Relaxed crystal structures

HoCu2Si2 (I4/mmm), relaxed in r2SCAN:
{"group": "I4/mmm", "cell": {"a": 3.94, "c": 9.904}, "sites": [["Ho", "2a", 0, 0, 0], ["Cu", "4d", 0, 0.5, 0.25], ["Si", "4e", 0, 0, 0.3821]]}

Nb5Cu4Si4 (I4/m), relaxed in LDA:
{"group": "I4/m", "cell": {"a": 10.057, "c": 3.543}, "sites": [["Nb", "2a", 0, 0, 0], ["Nb", "8h", 0.3041, 0.3704, 0], ["Cu", "8h", 0.1031, 0.5807, 0], ["Si", "8h", 0.0587, 0.2538, 0]]}
